Relaxed structures from a DFT study of these cases:
- the reaction HfH2* + F* + H2(g) → HfH3* + HF(g) at a top Hf atom (originally bonded to already come out onto the surface, 6.3 Å from its site, and has 6 F) on fluorinated monoclinic HfO2(-111), with 18.3 F per nm²
- the reaction HfH3* + F* → Hf vacancy + HfH3F(g) at a top Hf atom (originally bonded to already come out onto the surface, 6.3 Å from its site, and has 6 F) on fluorinated monoclinic HfO2(-111), with 18.3 F per nm²
- the reaction Hf* + 4 F* → Hf vacancy + HfF4(g) at a top Hf atom (originally bonded to already come out onto the surface, 6.3 Å from its site, and has 6 F) on fluorinated monoclinic HfO2(-111), with 18.3 F per nm²
- the reaction Hf* + 4 F* + 3 H2(g) → Hf vacancy + HfH3F(g) + 3 HF(g) at a top Hf atom (originally bonded to already come out onto the surface, 6.3 Å from its site, and has 6 F) on fluorinated monoclinic HfO2(-111), with 18.3 F per nm²
- the reaction HfH2* + F* + SiH4(g) → HfH3* + SiH3F(g) at a top Hf atom (originally bonded to already come out onto the surface, 6.3 Å from its site, and has 6 F) on fluorinated monoclinic HfO2(-111), with 18.3 F per nm²
- the reaction Hf* + 4 F* + 3 SiH4(g) → Hf vacancy + HfH3F(g) + 3 SiH3F(g) at a top Hf atom (originally bonded to already come out onto the surface, 6.3 Å from its site, and has 6 F) on fluorinated monoclinic HfO2(-111), with 18.3 F per nm²
- a top Hf atom (originally bonded to already come out onto the surface, 6.3 Å from its site, and has 6 F) carrying 2 H (the surface has 2 F fewer) on fluorinated monoclinic HfO2(-111), with 18.3 F per nm²
- a top Hf atom (originally bonded to already come out onto the surface, 6.3 Å from its site, and has 6 F) carrying 3 H (the surface has 3 F fewer) on fluorinated monoclinic HfO2(-111), with 18.3 F per nm²

They can include metastable forms and reference structures, such as a clean host or a free molecule. Learned potentials proposed many of the starting structures, and made any amorphous part.

A slab (45 F, 3 H, 36 Hf and 48 O atoms), relaxed in r2SCAN+rVV10 with the first 48 atoms held:
132
Lattice="11.8704 0 0 -4.9449 11.0328 0 0 0 30" pbc="T T F"
F 9.338 1.95 6.002
F 3.736 5.632 6
F -1.868 9.308 6
F 6.496 1.331 6.55
F 0.893 5.012 6.549
F 7.156 8.689 6.55
F 2.478 2.904 6.79
F 8.741 6.584 6.793
F 3.136 10.257 6.793
F -0.059 2.375 6.91
F 6.208 6.051 6.912
F 0.603 9.726 6.913
F 7.902 3.656 7.112
F 2.297 7.333 7.113
F -3.308 11.009 7.113
F 10.588 0.273 7.436
F 4.982 3.952 7.436
F -0.624 7.63 7.437
O 4.238 0.622 7.831
Hf 9.644 2.478 7.787
O -1.368 4.301 7.831
Hf 4.039 6.155 7.787
O 4.898 7.978 7.832
Hf -1.566 9.832 7.787
Hf 6.326 0.195 8.047
Hf 0.721 3.875 8.045
Hf 6.986 7.552 8.046
Hf 3.796 2.488 8.232
Hf -1.809 6.166 8.234
Hf 4.457 9.844 8.233
F 8.348 0.873 8.5
F 2.743 4.551 8.499
F -2.862 8.229 8.502
Hf 0.484 0.349 8.714
Hf 6.749 4.027 8.713
Hf 1.143 7.705 8.713
F 1.806 2.053 8.871
O 5.873 2.157 8.941
F 8.072 5.729 8.873
O 0.267 5.835 8.941
F 2.467 9.407 8.875
O 6.533 9.512 8.942
O -0.677 2.062 9.205
O 5.588 5.74 9.205
O -0.017 9.419 9.206
O 8.494 3.226 9.455
O 2.889 6.904 9.455
O -2.716 10.583 9.456
O 3.783 2.901 10.208
O -1.78 6.593 10.165
O 4.481 10.301 10.155
O 6.579 0.214 10.482
O 1.018 3.842 10.531
O 7.275 7.55 10.459
O 0.224 0.273 10.792
O 6.476 3.935 10.82
O 0.872 7.62 10.817
Hf 5.463 2.005 11.137
Hf -0.065 5.647 11.11
Hf 6.145 9.313 11.06
Hf -0.285 2.307 11.24
O 4.878 7.763 11.177
O 4.191 0.42 11.31
O -1.378 4.09 11.273
Hf 5.976 5.988 11.297
Hf 0.384 9.671 11.303
Hf 8.539 3.502 11.509
Hf 2.933 7.144 11.523
Hf -2.676 10.838 11.484
O 9.652 1.691 11.578
O 4.045 5.347 11.559
O -1.574 9.056 11.593
Hf 8.345 0.123 11.695
Hf -2.857 7.455 11.693
Hf 2.774 3.803 11.852
O 8.028 5.547 11.993
O 2.425 9.234 11.972
O 1.738 1.808 12.116
O 7.228 1.907 12.316
O 1.673 5.598 12.291
O -3.977 9.277 12.259
O -1.181 6.531 12.616
O 5.107 10.164 12.612
O 4.455 2.825 12.758
F -0.266 2.593 13.317
O 5.981 6.267 13.35
O 0.511 10.035 13.355
O 3.478 7.578 13.517
O 8.717 3.66 13.563
O 8.087 0.032 13.845
O -3.248 7.339 13.843
O -2.332 10.939 13.762
F 0.83 7.493 13.948
O 2.295 3.625 14.001
Hf 7.664 5.369 14.117
Hf 2.227 9.103 14.102
O 0.174 0.077 14.175
Hf 1.409 1.69 14.19
F -0.06 4.999 14.293
Hf -3.536 9.327 14.421
Hf 7.746 2.116 14.489
Hf 5.152 10.716 14.54
H 9.818 1.66 14.623
O 6.445 3.74 14.609
Hf -1.193 6.855 14.574
F 6.228 8.739 14.632
F 5.721 1.303 14.838
Hf 4.466 3.363 14.83
O -1.505 8.818 14.933
O 3.916 5.268 15.002
Hf 1.783 5.486 15.03
Hf 4.833 7.047 15.037
Hf -0.605 10.65 15.015
F 3.229 1.629 15.293
F 9.348 5.574 15.411
F 3.959 9.258 15.397
F 6.719 6.238 15.712
F 2.553 7.276 15.73
F 1.178 9.728 15.741
F 0.276 2.175 15.836
H 8.636 3.145 15.908
H 8.362 1.102 16.068
F 0.14 6.548 16.084
F -3.748 9.631 16.281
F 10.649 0.162 16.468
F 1.791 4.439 16.574
Hf 10.112 2.198 16.701
F 4.756 3.096 16.688
F 4.885 7.408 16.898
F -0.924 10.766 16.871
F -1.165 3.951 17.094
F 9.535 1.781 18.426

A slab (45 F, 3 H, 36 Hf and 48 O atoms), relaxed in r2SCAN+rVV10 with the first 48 atoms held:
132
Lattice="11.8704 0 0 -4.9449 11.0328 0 0 0 30" pbc="T T F"
F 9.338 1.95 6.002
F 3.736 5.632 6
F -1.868 9.308 6
F 6.496 1.331 6.55
F 0.893 5.012 6.549
F 7.156 8.689 6.55
F 2.478 2.904 6.79
F 8.741 6.584 6.793
F 3.136 10.257 6.793
F -0.059 2.375 6.91
F 6.208 6.051 6.912
F 0.603 9.726 6.913
F 7.902 3.656 7.112
F 2.297 7.333 7.113
F -3.308 11.009 7.113
F 10.588 0.273 7.436
F 4.982 3.952 7.436
F -0.624 7.63 7.437
O 4.238 0.622 7.831
Hf 9.644 2.478 7.787
O -1.368 4.301 7.831
Hf 4.039 6.155 7.787
O 4.898 7.978 7.832
Hf -1.566 9.832 7.787
Hf 6.326 0.195 8.047
Hf 0.721 3.875 8.045
Hf 6.986 7.552 8.046
Hf 3.796 2.488 8.232
Hf -1.809 6.166 8.234
Hf 4.457 9.844 8.233
F 8.348 0.873 8.5
F 2.743 4.551 8.499
F -2.862 8.229 8.502
Hf 0.484 0.349 8.714
Hf 6.749 4.027 8.713
Hf 1.143 7.705 8.713
F 1.806 2.053 8.871
O 5.873 2.157 8.941
F 8.072 5.729 8.873
O 0.267 5.835 8.941
F 2.467 9.407 8.875
O 6.533 9.512 8.942
O -0.677 2.062 9.205
O 5.588 5.74 9.205
O -0.017 9.419 9.206
O 8.494 3.226 9.455
O 2.889 6.904 9.455
O -2.716 10.583 9.456
O 3.785 2.906 10.205
O -1.785 6.59 10.167
O 4.484 10.299 10.154
O 6.581 0.22 10.484
O 1.014 3.842 10.527
O 7.276 7.548 10.471
O 0.224 0.274 10.792
O 6.479 3.936 10.82
O 0.869 7.619 10.814
Hf 5.458 2.005 11.133
Hf -0.066 5.65 11.109
Hf 6.138 9.322 11.08
Hf -0.283 2.307 11.238
O 4.876 7.765 11.177
O 4.191 0.417 11.3
O -1.378 4.093 11.277
Hf 5.978 5.992 11.3
Hf 0.386 9.672 11.299
Hf 8.543 3.507 11.507
Hf 2.933 7.144 11.521
Hf -2.675 10.832 11.479
O 9.649 1.701 11.567
O 4.051 5.347 11.568
O -1.573 9.051 11.586
Hf 8.358 0.12 11.687
Hf -2.858 7.456 11.701
Hf 2.772 3.805 11.847
O 8.032 5.537 12.008
O 2.423 9.229 11.961
O 1.75 1.806 12.098
O 7.227 1.916 12.327
O 1.673 5.599 12.28
O -3.975 9.279 12.265
O -1.18 6.531 12.621
O 5.109 10.192 12.624
O 4.444 2.808 12.749
F -0.234 2.611 13.311
O 5.995 6.3 13.35
O 0.507 10.032 13.351
O 3.479 7.581 13.514
O 8.733 3.635 13.589
O 8.055 0.033 13.808
O -2.325 10.928 13.753
O -3.249 7.342 13.854
O 2.306 3.631 14
F 0.832 7.494 13.951
Hf 7.662 5.365 14.121
Hf 2.229 9.103 14.09
O 0.179 0.088 14.193
Hf 1.435 1.672 14.166
F -0.049 5.003 14.299
Hf 7.738 2.088 14.436
Hf -3.553 9.336 14.429
H 9.886 1.708 14.53
O 6.428 3.731 14.507
Hf -1.19 6.858 14.578
Hf 5.118 10.775 14.599
F 6.222 8.761 14.663
Hf 4.466 3.372 14.811
F 5.759 1.287 14.85
O -1.509 8.818 14.946
O 3.926 5.276 14.998
Hf 1.792 5.482 15.047
Hf 4.837 7.061 15.032
Hf -0.603 10.639 15.015
F 3.259 1.622 15.274
F 9.356 5.56 15.404
F 3.944 9.272 15.402
F 6.708 6.203 15.718
F 2.565 7.273 15.735
F 1.185 9.725 15.735
H 8.723 0.795 15.911
F 0.388 2.199 15.852
F 0.146 6.551 16.089
F 8.439 3.068 16.171
H 10.79 0.34 16.299
F -3.738 9.651 16.294
F 1.834 4.453 16.6
Hf 10.251 2.205 16.658
F 4.815 3.094 16.659
F 4.907 7.44 16.89
F -0.901 10.778 16.875
F -1.025 3.97 17.029
F 9.975 1.6 18.397

A molecule (1 F, 3 H and 1 Hf atoms), relaxed in r2SCAN+rVV10:
5
pbc="F F F"
Hf -0.03 -0.007 -0.017
H -1.377 -0.039 1.218
H -0.29 1.331 -1.236
H 0.133 -1.626 -0.848
F 1.564 0.341 0.882
